Relaxed structures from a DFT study of interstitial B at the Σ5 (310)[001] symmetric tilt grain boundary in bcc Mo; one B atom per 0.31 nm² of boundary, pulled along its normal at 0 K with the lateral lattice held, 52-site bicrystal 5.2 Å across at its narrowest with boundaries 13 Å apart

They can include metastable forms, forms that only their symmetry keeps from distorting, and reference structures, such as a clean host or a free molecule. Many lattices were held, and may come from another functional. Learned potentials proposed many of the starting structures, and made any amorphous part.

A periodic cell (2 B and 52 Mo atoms), relaxed in RPBE with the lattice held, which leaves a tensile stress of 16.8 GPa along z:
54
Lattice="6.3545 0 0 -1.5886 5.0237 0 0 0 28.2099" pbc="T T T"
B 3.189 2.759 0.001
Mo 1.576 4.428 0
Mo 1.592 1.575 1.356
Mo 4.756 1.555 1.353
Mo 0.002 3.562 2.315
Mo 3.185 3.564 2.309
Mo 0.001 0.521 3.393
Mo 3.176 0.536 3.36
Mo 1.587 2.543 4.447
Mo 4.768 2.53 4.439
Mo -0.004 4.533 5.465
Mo 3.178 4.528 5.468
Mo 0.001 1.509 6.529
Mo 3.178 1.505 6.516
Mo 1.588 3.509 7.591
Mo 4.764 3.506 7.577
Mo 1.587 0.486 8.639
Mo 4.769 0.482 8.642
Mo -0.003 2.484 9.668
Mo 3.179 2.472 9.66
Mo 1.59 4.479 10.746
Mo 4.765 4.493 10.713
Mo 1.581 1.451 11.797
Mo 4.764 1.453 11.792
Mo 3.174 3.44 12.751
Mo 0.011 3.461 12.754
Mo -0.008 0.478 14.105
Mo 3.189 0.587 14.103
B 1.576 2.255 14.106
Mo 3.175 3.438 15.461
Mo 0.011 3.459 15.458
Mo 1.581 1.45 16.414
Mo 4.764 1.452 16.42
Mo 1.59 4.478 17.465
Mo 4.765 4.493 17.498
Mo -0.003 2.484 18.544
Mo 3.179 2.471 18.552
Mo 1.587 0.486 19.573
Mo 4.769 0.481 19.57
Mo 1.587 3.509 20.621
Mo 4.764 3.506 20.634
Mo 0.001 1.508 21.682
Mo 3.178 1.505 21.695
Mo -0.004 4.533 22.746
Mo 3.178 4.528 22.744
Mo 1.586 2.543 23.764
Mo 4.768 2.53 23.773
Mo 0 0.522 24.818
Mo 3.175 0.536 24.851
Mo 0.001 3.562 25.897
Mo 3.184 3.563 25.902
Mo 1.59 1.575 26.856
Mo 4.754 1.553 26.859
Mo 4.773 4.537 28.207

A periodic cell (2 B and 52 Mo atoms), relaxed in RPBE with the lattice held, which leaves a tensile stress of 23.9 GPa along z:
54
Lattice="6.3545 0 0 -1.5886 5.0237 0 0 0 29.0083" pbc="T T T"
B 3.188 2.771 -0.001
Mo 1.577 4.456 0.014
Mo 1.593 1.602 1.405
Mo 4.76 1.595 1.397
Mo 0.008 3.581 2.404
Mo 3.19 3.583 2.366
Mo 0.005 0.543 3.506
Mo 3.182 0.562 3.464
Mo 4.772 2.545 4.574
Mo 1.593 2.555 4.583
Mo 0 4.542 5.63
Mo 3.181 4.539 5.627
Mo 0.005 1.511 6.718
Mo 3.182 1.509 6.705
Mo 1.591 3.507 7.801
Mo 4.768 3.504 7.789
Mo 1.591 0.476 8.88
Mo 4.772 0.474 8.877
Mo 0.001 2.471 9.933
Mo 3.18 2.46 9.924
Mo 1.591 4.454 11.042
Mo 4.767 4.472 11
Mo 1.583 1.433 12.142
Mo 4.764 1.435 12.103
Mo 0.011 3.423 13.107
Mo 3.179 3.41 13.103
Mo 0.006 0.423 14.532
Mo 3.188 0.561 14.514
B 1.578 2.246 14.508
Mo 0.011 3.436 15.899
Mo 3.178 3.415 15.906
Mo 1.58 1.438 16.873
Mo 4.762 1.438 16.904
Mo 1.587 4.459 17.969
Mo 4.764 4.475 18.011
Mo -0.004 2.474 19.077
Mo 3.176 2.463 19.088
Mo 1.585 0.479 20.132
Mo 4.766 0.476 20.132
Mo 1.584 3.51 21.206
Mo 4.761 3.506 21.223
Mo -0.004 1.513 22.292
Mo 3.173 1.51 22.308
Mo -0.009 4.542 23.384
Mo 3.172 4.54 23.383
Mo 4.762 2.544 24.438
Mo 1.581 2.557 24.427
Mo -0.006 0.544 25.504
Mo 3.171 0.56 25.545
Mo -0.004 3.582 26.612
Mo 3.177 3.581 26.642
Mo 1.581 1.608 27.61
Mo 4.748 1.58 27.613
Mo 4.759 4.594 28.968

A periodic cell (2 B and 52 Mo atoms), relaxed in RPBE with the lattice held, which leaves a tensile stress of 27.0 GPa along z:
54
Lattice="6.3545 0 0 -1.5886 5.0237 0 0 0 29.8067" pbc="T T T"
Mo 1.644 4.644 0.327
Mo 1.592 1.569 1.449
Mo 4.738 1.614 1.504
Mo 3.187 3.59 2.43
Mo 0.001 3.603 2.595
Mo 3.165 0.587 3.603
Mo -0.007 0.553 3.668
Mo 1.592 2.563 4.724
Mo 4.765 2.566 4.738
Mo -0.009 4.557 5.836
Mo 3.171 4.552 5.785
Mo -0.004 1.511 6.898
Mo 3.174 1.523 6.917
Mo 1.581 3.503 7.986
Mo 4.76 3.514 8.006
Mo 1.584 0.474 9.119
Mo 4.764 0.468 9.068
Mo -0.01 2.459 10.165
Mo 3.163 2.462 10.179
Mo 4.762 4.471 11.236
Mo 1.59 4.438 11.3
Mo 4.755 1.422 12.31
Mo 1.569 1.435 12.472
Mo 0.018 3.409 13.401
Mo 3.164 3.455 13.453
Mo 3.116 0.385 14.576
B 1.585 2.263 14.921
Mo 0.06 0.4 15.292
Mo 3.161 3.412 16.386
Mo -0.016 3.455 16.361
Mo 1.601 1.426 17.368
Mo 4.765 1.433 17.462
Mo 1.576 4.451 18.514
Mo 4.756 4.466 18.569
Mo 0.001 2.473 19.618
Mo 3.186 2.454 19.648
Mo 1.583 0.468 20.713
Mo 4.764 0.476 20.711
Mo 1.589 3.512 21.785
Mo 4.765 3.503 21.829
Mo -0.005 1.516 22.876
Mo 3.17 1.506 22.92
Mo -0.004 4.542 23.994
Mo 3.177 4.551 23.992
Mo 4.759 2.546 25.087
Mo 1.574 2.565 25.057
Mo 0.004 0.553 26.136
Mo 3.184 0.568 26.191
Mo -0.005 3.586 27.242
Mo 3.158 3.594 27.338
Mo 1.6 1.607 28.318
Mo 4.776 1.565 28.347
Mo 4.696 4.619 29.411
B 3.172 2.757 29.786

A periodic cell (2 B and 52 Mo atoms), relaxed in RPBE with the lattice held, which leaves a tensile stress of 28.8 GPa along z:
54
Lattice="6.3545 0 0 -1.5886 5.0237 0 0 0 30.6051" pbc="T T T"
Mo 1.753 4.839 0.389
Mo 1.634 1.632 1.572
Mo 4.763 1.647 1.607
Mo 3.195 3.616 2.498
Mo 0.012 3.633 2.808
Mo 3.167 0.612 3.732
Mo -0.003 0.571 3.848
Mo 1.591 2.576 4.877
Mo 4.767 2.58 4.904
Mo -0.004 4.564 6.033
Mo 3.176 4.561 5.953
Mo -0.001 1.507 7.093
Mo 3.176 1.522 7.105
Mo 1.58 3.493 8.183
Mo 4.757 3.507 8.195
Mo 1.58 0.453 9.333
Mo 4.761 0.451 9.253
Mo -0.012 2.434 10.383
Mo 3.165 2.438 10.41
Mo 4.758 4.443 11.439
Mo 1.589 4.402 11.555
Mo 4.743 1.381 12.475
Mo 1.56 1.398 12.791
Mo -0.008 3.367 13.682
Mo 3.119 3.378 13.712
Mo 2.998 0.166 14.904
B 1.597 2.435 15.365
Mo 0.157 0.436 15.892
Mo 3.159 3.443 16.947
Mo -0.019 3.468 16.875
Mo 1.613 1.435 17.927
Mo 4.764 1.469 18.062
Mo 1.577 4.466 19.085
Mo 4.752 4.485 19.151
Mo -0.002 2.485 20.186
Mo 3.185 2.471 20.235
Mo 1.583 0.472 21.308
Mo 4.763 0.487 21.312
Mo 1.591 3.518 22.383
Mo 4.765 3.506 22.432
Mo -0.002 1.516 23.483
Mo 3.172 1.505 23.533
Mo 0.001 4.536 24.606
Mo 3.18 4.55 24.608
Mo 4.765 2.537 25.728
Mo 1.578 2.552 25.682
Mo 0.011 0.538 26.765
Mo 3.187 0.557 26.831
Mo -0.001 3.556 27.856
Mo 3.15 3.586 27.99
Mo 1.604 1.581 28.97
Mo 4.782 1.553 29.039
Mo 4.613 4.59 30.026
B 3.164 2.605 30.543

A periodic cell (2 B and 52 Mo atoms), relaxed in RPBE with the lattice held, which leaves a tensile stress of 28.6 GPa along z:
54
Lattice="6.3545 0 0 -1.5886 5.0237 0 0 0 30.8047" pbc="T T T"
Mo 1.813 4.874 0.416
Mo 1.669 1.659 1.638
Mo 4.79 1.649 1.65
Mo 3.215 3.625 2.546
Mo 0.032 3.636 2.883
Mo 3.18 0.617 3.778
Mo 0.011 0.577 3.905
Mo 1.598 2.582 4.926
Mo 4.778 2.584 4.958
Mo 3.184 4.565 6.004
Mo 0.002 4.568 6.09
Mo 0.003 1.51 7.146
Mo 3.181 1.524 7.155
Mo 1.579 3.494 8.235
Mo 4.756 3.509 8.244
Mo 4.758 0.45 9.299
Mo 1.577 0.454 9.385
Mo -0.017 2.435 10.431
Mo 3.162 2.437 10.464
Mo 4.749 4.442 11.486
Mo 1.58 4.402 11.613
Mo 4.728 1.383 12.505
Mo 1.546 1.393 12.843
Mo -0.028 3.37 13.741
Mo 3.093 3.357 13.75
Mo 2.946 0.143 14.977
B 1.602 2.526 15.471
Mo 0.207 0.442 16.051
Mo 0.006 3.466 17.016
Mo 3.183 3.445 17.102
Mo 1.631 1.425 18.086
Mo 4.778 1.475 18.216
Mo 1.59 4.463 19.232
Mo 4.763 4.486 19.296
Mo 0.005 2.485 20.33
Mo 3.193 2.468 20.383
Mo 1.59 0.47 21.455
Mo 4.769 0.484 21.458
Mo 1.593 3.515 22.527
Mo 4.767 3.503 22.576
Mo -0.001 1.513 23.628
Mo 3.172 1.5 23.677
Mo -0.002 4.531 24.746
Mo 3.177 4.546 24.751
Mo 1.574 2.547 25.821
Mo 4.761 2.531 25.874
Mo 0.003 0.53 26.908
Mo 3.177 0.552 26.972
Mo -0.012 3.541 27.988
Mo 3.136 3.589 28.12
Mo 1.585 1.57 29.102
Mo 4.762 1.549 29.187
Mo 4.563 4.573 30.153
B 3.163 2.497 30.726

A periodic cell (52 Mo atoms), relaxed in r2SCAN with the lattice held, which leaves a tensile stress of 0.1 GPa along z:
52
Lattice="6.3104 0 0 -1.5776 4.9888 0 0 0 26.4283" pbc="T T T"
Mo 1.581 4.45 0.003
Mo 4.736 4.45 0.004
Mo 1.156 1.505 1.2
Mo 4.311 1.505 1.2
Mo -0.318 3.506 2.123
Mo 2.837 3.506 2.124
Mo 2.818 0.492 3.121
Mo 5.973 0.492 3.121
Mo 1.249 2.503 4.127
Mo 4.404 2.504 4.127
Mo -0.331 4.492 5.112
Mo 2.825 4.492 5.113
Mo -0.332 1.497 6.107
Mo 2.823 1.497 6.107
Mo 1.243 3.499 7.117
Mo 4.398 3.499 7.117
Mo 1.245 0.505 8.112
Mo 4.4 0.505 8.112
Mo -0.332 2.492 9.097
Mo 2.823 2.492 9.097
Mo 1.235 4.503 10.102
Mo 4.39 4.503 10.102
Mo 1.252 1.49 11.103
Mo 4.407 1.49 11.103
Mo -0.425 3.491 12.023
Mo 2.731 3.491 12.023
Mo -0.011 0.542 13.218
Mo 3.144 0.542 13.218
Mo 0.414 3.487 14.414
Mo 3.569 3.487 14.414
Mo 1.888 1.486 15.338
Mo 5.043 1.486 15.338
Mo -1.249 4.501 16.335
Mo 1.907 4.501 16.335
Mo 0.321 2.489 17.342
Mo 3.476 2.489 17.342
Mo 1.9 0.501 18.327
Mo 5.055 0.5 18.327
Mo 1.902 3.496 19.321
Mo 5.057 3.496 19.321
Mo 0.327 1.493 20.331
Mo 3.482 1.493 20.331
Mo 0.325 4.488 21.326
Mo 3.48 4.488 21.326
Mo 1.901 2.5 22.311
Mo 5.056 2.5 22.311
Mo 0.335 0.489 23.316
Mo 3.49 0.489 23.316
Mo 0.317 3.502 24.317
Mo 3.473 3.502 24.317
Mo 1.993 1.501 25.237
Mo 5.149 1.501 25.237

A periodic cell (52 Mo atoms), relaxed in r2SCAN with the lattice held, which leaves a tensile stress of 11.3 GPa along z:
52
Lattice="6.3104 0 0 -1.5776 4.9888 0 0 0 27.2212" pbc="T T T"
Mo 1.578 4.479 0.002
Mo 4.733 4.48 0.004
Mo 1.152 1.523 1.241
Mo 4.307 1.522 1.24
Mo -0.334 3.53 2.213
Mo 2.821 3.529 2.213
Mo 2.815 0.512 3.225
Mo 5.97 0.512 3.226
Mo 1.239 2.514 4.262
Mo 4.395 2.514 4.262
Mo -0.34 4.499 5.272
Mo 2.815 4.499 5.273
Mo -0.341 1.499 6.291
Mo 2.815 1.498 6.291
Mo 1.235 3.495 7.329
Mo 4.39 3.495 7.329
Mo 1.238 0.494 8.348
Mo 4.393 0.494 8.348
Mo -0.34 2.479 9.36
Mo 2.815 2.479 9.359
Mo 1.232 4.481 10.394
Mo 4.387 4.481 10.394
Mo 1.236 1.463 11.408
Mo 4.391 1.463 11.408
Mo -0.427 3.468 12.379
Mo 2.729 3.468 12.379
Mo -0.011 0.511 13.614
Mo 3.144 0.51 13.614
Mo 0.415 3.468 14.851
Mo 3.571 3.468 14.851
Mo 1.901 1.461 15.824
Mo 5.056 1.461 15.824
Mo -1.247 4.478 16.836
Mo 1.908 4.478 16.836
Mo 0.327 2.476 17.872
Mo 3.483 2.476 17.872
Mo 1.906 0.49 18.883
Mo 5.062 0.49 18.884
Mo 1.907 3.491 19.902
Mo 5.062 3.491 19.902
Mo 0.332 1.495 20.94
Mo 3.487 1.496 20.94
Mo 0.329 4.496 21.959
Mo 3.484 4.496 21.959
Mo 1.906 2.511 22.97
Mo 5.062 2.511 22.97
Mo 0.334 0.509 24.005
Mo 3.489 0.509 24.005
Mo 0.33 3.527 25.018
Mo 3.485 3.527 25.018
Mo 1.993 1.522 25.99
Mo 5.148 1.523 25.989

A periodic cell (52 Mo atoms), relaxed in r2SCAN with the lattice held, which leaves a tensile stress of 20.3 GPa along z:
52
Lattice="6.3104 0 0 -1.5776 4.9888 0 0 0 28.014" pbc="T T T"
Mo 1.578 4.521 0.002
Mo 4.733 4.521 0.003
Mo 1.144 1.55 1.278
Mo 4.298 1.55 1.279
Mo -0.347 3.564 2.304
Mo 2.808 3.564 2.304
Mo 2.813 0.539 3.331
Mo 5.968 0.539 3.332
Mo 1.233 2.532 4.396
Mo 4.389 2.532 4.397
Mo -0.345 4.514 5.434
Mo 2.81 4.514 5.434
Mo -0.344 1.507 6.475
Mo 2.811 1.507 6.475
Mo 1.232 3.497 7.539
Mo 4.388 3.496 7.539
Mo 1.235 0.49 8.58
Mo 4.39 0.49 8.58
Mo -0.343 2.471 9.618
Mo 2.812 2.471 9.618
Mo 1.234 4.465 10.681
Mo 4.389 4.465 10.681
Mo 1.227 1.44 11.71
Mo 4.383 1.44 11.71
Mo -0.429 3.45 12.732
Mo 2.726 3.45 12.732
Mo -0.007 0.479 14.011
Mo 3.149 0.479 14.008
Mo 3.582 3.449 15.286
Mo 0.428 3.45 15.286
Mo 1.918 1.437 16.311
Mo 5.073 1.436 16.31
Mo -1.242 4.461 17.338
Mo 1.913 4.461 17.338
Mo 0.338 2.468 18.404
Mo 3.493 2.468 18.404
Mo 1.916 0.486 19.441
Mo 5.071 0.486 19.441
Mo 1.915 3.493 20.482
Mo 5.07 3.493 20.482
Mo 0.339 1.503 21.546
Mo 3.494 1.503 21.546
Mo 0.336 4.51 22.588
Mo 3.491 4.51 22.587
Mo 1.914 2.529 23.625
Mo 5.07 2.529 23.625
Mo 0.338 0.535 24.688
Mo 3.493 0.535 24.688
Mo 0.344 3.56 25.717
Mo 3.5 3.56 25.717
Mo 2 1.55 26.739
Mo 5.156 1.55 26.739

A periodic cell (52 Mo atoms), relaxed in r2SCAN with the lattice held, which leaves a tensile stress of 27.1 GPa along z:
52
Lattice="6.3104 0 0 -1.5776 4.9888 0 0 0 28.8069" pbc="T T T"
Mo 1.577 4.566 0
Mo 4.733 4.567 0.008
Mo 1.133 1.577 1.318
Mo 4.288 1.577 1.319
Mo -0.354 3.598 2.398
Mo 2.801 3.597 2.399
Mo 2.817 0.562 3.444
Mo 5.972 0.562 3.444
Mo 1.236 2.548 4.536
Mo 4.391 2.548 4.536
Mo -0.343 4.524 5.599
Mo 2.812 4.524 5.6
Mo -0.34 1.511 6.662
Mo 2.815 1.511 6.662
Mo 1.237 3.496 7.746
Mo 4.393 3.496 7.746
Mo 1.239 0.484 8.809
Mo 4.394 0.484 8.809
Mo -0.339 2.459 9.873
Mo 2.817 2.459 9.873
Mo 1.24 4.445 10.963
Mo 4.396 4.445 10.962
Mo 1.223 1.41 12.01
Mo 4.378 1.41 12.011
Mo -0.434 3.426 13.084
Mo 2.721 3.425 13.084
Mo -0.002 0.436 14.406
Mo 3.153 0.435 14.408
Mo 0.441 3.425 15.722
Mo 3.596 3.425 15.722
Mo 1.929 1.404 16.801
Mo 5.084 1.405 16.802
Mo -1.242 4.44 17.848
Mo 1.913 4.44 17.847
Mo 0.339 2.454 18.94
Mo 3.494 2.454 18.94
Mo 1.917 0.478 20.003
Mo 5.073 0.478 20.003
Mo 1.915 3.49 21.066
Mo 5.07 3.491 21.066
Mo 0.337 1.506 22.15
Mo 3.492 1.506 22.15
Mo 0.336 4.518 23.213
Mo 3.491 4.518 23.213
Mo 1.913 2.542 24.277
Mo 5.068 2.543 24.277
Mo 0.334 0.557 25.366
Mo 3.489 0.557 25.366
Mo 0.351 3.592 26.414
Mo 3.507 3.592 26.414
Mo 2.009 1.575 27.488
Mo 5.164 1.577 27.487

A periodic cell (52 Mo atoms), relaxed in r2SCAN with the lattice held, which leaves a tensile stress of 29.9 GPa along z:
52
Lattice="6.3104 0 0 -1.5776 4.9888 0 0 0 29.2033" pbc="T T T"
Mo 4.739 4.594 0.01
Mo 1.131 1.591 1.335
Mo 4.286 1.59 1.336
Mo -0.35 3.618 2.444
Mo 2.806 3.616 2.447
Mo 2.828 0.576 3.5
Mo 5.983 0.576 3.5
Mo 1.247 2.558 4.604
Mo 4.402 2.558 4.604
Mo -0.332 4.532 5.68
Mo 2.823 4.532 5.68
Mo -0.329 1.517 6.753
Mo 2.827 1.517 6.753
Mo 1.25 3.499 7.846
Mo 4.405 3.499 7.845
Mo 1.249 0.485 8.918
Mo 4.405 0.485 8.919
Mo -0.327 2.458 9.996
Mo 2.828 2.458 9.996
Mo 1.251 4.44 11.096
Mo 4.406 4.441 11.096
Mo 1.228 1.401 12.154
Mo 4.383 1.401 12.154
Mo -0.434 3.421 13.255
Mo 2.721 3.42 13.254
Mo 0.002 0.416 14.599
Mo 3.156 0.416 14.604
Mo 0.452 3.419 15.938
Mo 3.608 3.419 15.937
Mo 1.933 1.394 17.046
Mo 5.088 1.393 17.048
Mo -1.245 4.434 18.102
Mo 1.911 4.434 18.102
Mo 0.336 2.452 19.205
Mo 3.492 2.452 19.205
Mo 1.916 0.478 20.281
Mo 5.071 0.478 20.282
Mo 1.912 3.493 21.355
Mo 5.067 3.493 21.354
Mo 0.334 1.511 22.447
Mo 3.489 1.511 22.447
Mo 0.334 4.525 23.52
Mo 3.489 4.525 23.52
Mo 1.911 2.551 24.598
Mo 5.066 2.552 24.597
Mo 0.332 0.569 25.698
Mo 3.488 0.569 25.697
Mo 0.355 3.61 26.756
Mo 3.511 3.608 26.755
Mo 2.017 1.589 27.856
Mo 5.172 1.591 27.855
Mo 1.582 4.593 29.197

A periodic cell (52 Mo atoms), relaxed in r2SCAN with the lattice held, which leaves a tensile stress of 31.1 GPa along z:
52
Lattice="6.3104 0 0 -1.5776 4.9888 0 0 0 29.4015" pbc="T T T"
Mo 4.738 4.602 0.03
Mo 1.125 1.592 1.345
Mo 4.277 1.586 1.345
Mo -0.353 3.621 2.466
Mo 2.803 3.617 2.478
Mo 2.829 0.575 3.531
Mo 5.983 0.575 3.529
Mo 1.248 2.556 4.64
Mo 4.402 2.556 4.639
Mo -0.332 4.529 5.721
Mo 2.823 4.529 5.723
Mo -0.329 1.513 6.8
Mo 2.827 1.513 6.799
Mo 1.25 3.495 7.897
Mo 4.405 3.494 7.895
Mo 1.249 0.48 8.973
Mo 4.405 0.479 8.974
Mo -0.327 2.452 10.058
Mo 2.829 2.452 10.057
Mo 1.251 4.433 11.163
Mo 4.406 4.434 11.162
Mo 1.226 1.39 12.225
Mo 4.379 1.392 12.223
Mo -0.442 3.415 13.341
Mo 2.714 3.412 13.339
Mo -0.002 0.402 14.684
Mo 3.15 0.4 14.713
Mo 0.452 3.41 16.046
Mo 3.608 3.414 16.047
Mo 1.929 1.382 17.169
Mo 5.084 1.383 17.176
Mo -1.252 4.426 18.231
Mo 1.903 4.426 18.23
Mo 0.329 2.445 19.339
Mo 3.484 2.445 19.339
Mo 1.908 0.472 20.422
Mo 5.063 0.472 20.423
Mo 1.905 3.488 21.5
Mo 5.06 3.488 21.499
Mo 0.326 1.506 22.596
Mo 3.482 1.507 22.595
Mo 0.327 4.522 23.673
Mo 3.482 4.521 23.674
Mo 1.903 2.548 24.759
Mo 5.057 2.549 24.756
Mo 0.324 0.569 25.862
Mo 3.481 0.567 25.863
Mo 0.349 3.611 26.927
Mo 3.507 3.608 26.922
Mo 2.017 1.586 28.04
Mo 5.169 1.59 28.038
Mo 1.576 4.598 29.372

A periodic cell (52 Mo atoms), relaxed in PBEsol with the lattice held, which leaves a compressive stress of 0.1 GPa along z:
52
Lattice="6.2637 0 0 -1.5659 4.9519 0 0 0 26.233" pbc="T T T"
Mo 1.166 1.488 1.186
Mo 4.298 1.488 1.186
Mo -0.3 3.48 2.107
Mo 2.832 3.481 2.107
Mo 2.814 0.488 3.094
Mo 5.946 0.488 3.094
Mo 1.255 2.483 4.09
Mo 4.387 2.483 4.09
Mo -0.311 4.456 5.069
Mo 2.821 4.457 5.069
Mo -0.314 1.483 6.056
Mo 2.818 1.483 6.056
Mo 1.251 3.471 7.057
Mo 4.383 3.471 7.057
Mo 1.253 0.498 8.045
Mo 4.384 0.498 8.045
Mo -0.312 2.47 9.025
Mo 2.82 2.47 9.025
Mo 1.243 4.466 10.018
Mo 4.375 4.465 10.018
Mo 1.261 1.475 11.01
Mo 4.393 1.475 11.01
Mo -0.4 3.467 11.926
Mo 2.732 3.467 11.926
Mo -0.007 0.565 13.113
Mo 3.125 0.566 13.114
Mo 0.399 3.463 14.303
Mo 3.531 3.462 14.303
Mo 1.865 1.47 15.223
Mo 4.997 1.469 15.224
Mo -1.249 4.463 16.21
Mo 1.883 4.463 16.21
Mo 0.309 2.467 17.206
Mo 3.441 2.467 17.206
Mo 1.875 0.494 18.185
Mo 5.007 0.494 18.186
Mo 1.878 3.467 19.172
Mo 5.01 3.467 19.173
Mo 0.314 1.478 20.174
Mo 3.446 1.479 20.174
Mo 0.312 4.451 21.162
Mo 3.444 4.452 21.161
Mo 1.877 2.48 22.141
Mo 5.008 2.48 22.142
Mo 0.322 0.484 23.135
Mo 3.454 0.484 23.135
Mo 0.304 3.475 24.126
Mo 3.436 3.475 24.127
Mo 1.965 1.483 25.042
Mo 5.097 1.482 25.042
Mo 1.572 4.385 26.23
Mo 4.704 4.385 26.23

A periodic cell (52 Mo atoms), relaxed in PBEsol with the lattice held, which leaves a tensile stress of 11.3 GPa along z:
52
Lattice="6.2637 0 0 -1.5659 4.9519 0 0 0 27.02" pbc="T T T"
Mo 4.698 4.414 -0.003
Mo 1.158 1.508 1.227
Mo 4.29 1.507 1.227
Mo -0.32 3.506 2.195
Mo 2.812 3.506 2.196
Mo 2.804 0.511 3.199
Mo 5.936 0.511 3.199
Mo 1.241 2.498 4.224
Mo 4.373 2.498 4.223
Mo -0.325 4.468 5.229
Mo 2.807 4.468 5.229
Mo -0.327 1.489 6.241
Mo 2.805 1.49 6.241
Mo 1.237 3.472 7.269
Mo 4.369 3.471 7.269
Mo 1.24 0.493 8.282
Mo 4.372 0.493 8.282
Mo -0.326 2.463 9.288
Mo 2.806 2.462 9.288
Mo 1.234 4.449 10.31
Mo 4.366 4.449 10.309
Mo 1.238 1.455 11.317
Mo 4.37 1.455 11.317
Mo -0.407 3.451 12.281
Mo 2.724 3.452 12.282
Mo -0.014 0.541 13.508
Mo 3.117 0.542 13.507
Mo 0.394 3.449 14.737
Mo 3.525 3.448 14.737
Mo 1.872 1.45 15.706
Mo 5.004 1.45 15.706
Mo -1.252 4.444 16.709
Mo 1.879 4.445 16.709
Mo 0.31 2.458 17.733
Mo 3.442 2.458 17.734
Mo 1.876 0.487 18.739
Mo 5.008 0.487 18.739
Mo 1.878 3.466 19.751
Mo 5.01 3.466 19.751
Mo 0.314 1.484 20.779
Mo 3.446 1.484 20.779
Mo 0.311 4.462 21.792
Mo 3.443 4.462 21.792
Mo 1.878 2.493 22.798
Mo 5.01 2.492 22.798
Mo 0.317 0.506 23.819
Mo 3.449 0.506 23.819
Mo 0.313 3.499 24.827
Mo 3.445 3.499 24.827
Mo 1.958 1.503 25.791
Mo 5.09 1.504 25.791
Mo 1.566 4.413 27.016

A periodic cell (52 Mo atoms), relaxed in PBEsol with the lattice held, which leaves a tensile stress of 20.5 GPa along z:
52
Lattice="6.2637 0 0 -1.5659 4.9519 0 0 0 27.807" pbc="T T T"
Mo 1.564 4.444 -0.002
Mo 1.153 1.524 1.267
Mo 4.285 1.524 1.267
Mo -0.335 3.527 2.283
Mo 2.797 3.527 2.282
Mo 2.8 0.528 3.305
Mo 5.932 0.528 3.306
Mo 1.233 2.506 4.358
Mo 4.365 2.506 4.358
Mo -0.332 4.473 5.388
Mo 2.8 4.473 5.388
Mo -0.333 1.489 6.424
Mo 2.798 1.489 6.424
Mo 1.232 3.465 7.477
Mo 4.364 3.465 7.477
Mo 1.234 0.482 8.513
Mo 4.367 0.482 8.513
Mo -0.332 2.448 9.545
Mo 2.8 2.448 9.545
Mo 1.233 4.426 10.595
Mo 4.364 4.426 10.595
Mo 1.226 1.427 11.619
Mo 4.358 1.428 11.619
Mo -0.409 3.427 12.633
Mo 2.723 3.427 12.633
Mo -0.01 0.506 13.899
Mo 3.122 0.506 13.9
Mo 0.401 3.426 15.17
Mo 3.533 3.426 15.17
Mo 1.889 1.422 16.186
Mo 5.021 1.422 16.186
Mo -1.246 4.422 17.209
Mo 1.886 4.422 17.209
Mo 0.321 2.443 18.261
Mo 3.453 2.443 18.261
Mo 1.886 0.476 19.292
Mo 5.018 0.476 19.292
Mo 1.887 3.46 20.328
Mo 5.019 3.46 20.328
Mo 0.322 1.484 21.381
Mo 3.454 1.484 21.381
Mo 0.319 4.467 22.417
Mo 3.451 4.468 22.417
Mo 1.886 2.502 23.449
Mo 5.018 2.502 23.449
Mo 0.321 0.524 24.499
Mo 3.453 0.524 24.499
Mo 0.327 3.523 25.523
Mo 3.459 3.523 25.523
Mo 1.963 1.523 26.537
Mo 5.095 1.523 26.537
Mo 4.696 4.444 27.802

A periodic cell (52 Mo atoms), relaxed in PBEsol with the lattice held, which leaves a tensile stress of 27.5 GPa along z:
52
Lattice="6.2637 0 0 -1.5659 4.9519 0 0 0 28.594" pbc="T T T"
Mo 1.562 4.482 -0.001
Mo 1.143 1.542 1.303
Mo 4.276 1.544 1.303
Mo -0.348 3.552 2.37
Mo 2.784 3.552 2.368
Mo 2.799 0.544 3.414
Mo 5.931 0.544 3.414
Mo 1.229 2.514 4.492
Mo 4.361 2.515 4.492
Mo -0.336 4.476 5.549
Mo 2.796 4.476 5.549
Mo -0.336 1.486 6.607
Mo 2.796 1.486 6.607
Mo 1.23 3.456 7.68
Mo 4.362 3.457 7.681
Mo 1.232 0.467 8.739
Mo 4.364 0.467 8.739
Mo -0.335 2.428 9.796
Mo 2.797 2.428 9.797
Mo 1.232 4.399 10.873
Mo 4.364 4.399 10.872
Mo 1.215 1.393 11.917
Mo 4.348 1.391 11.918
Mo -0.415 3.395 12.98
Mo 2.716 3.397 12.981
Mo -0.007 0.461 14.3
Mo 3.125 0.461 14.282
Mo 0.409 3.4 15.601
Mo 3.54 3.398 15.6
Mo 1.902 1.392 16.667
Mo 5.035 1.391 16.664
Mo -1.244 4.399 17.71
Mo 1.888 4.399 17.711
Mo 0.326 2.428 18.788
Mo 3.458 2.429 18.789
Mo 1.89 0.467 19.845
Mo 5.023 0.467 19.845
Mo 1.891 3.457 20.903
Mo 5.023 3.457 20.903
Mo 0.325 1.486 21.977
Mo 3.456 1.486 21.977
Mo 0.323 4.475 23.035
Mo 3.455 4.475 23.035
Mo 1.89 2.514 24.093
Mo 5.021 2.514 24.093
Mo 0.323 0.544 25.169
Mo 3.455 0.544 25.168
Mo 0.34 3.551 26.213
Mo 3.471 3.551 26.214
Mo 1.972 1.546 27.278
Mo 5.104 1.546 27.277
Mo 4.693 4.482 28.583
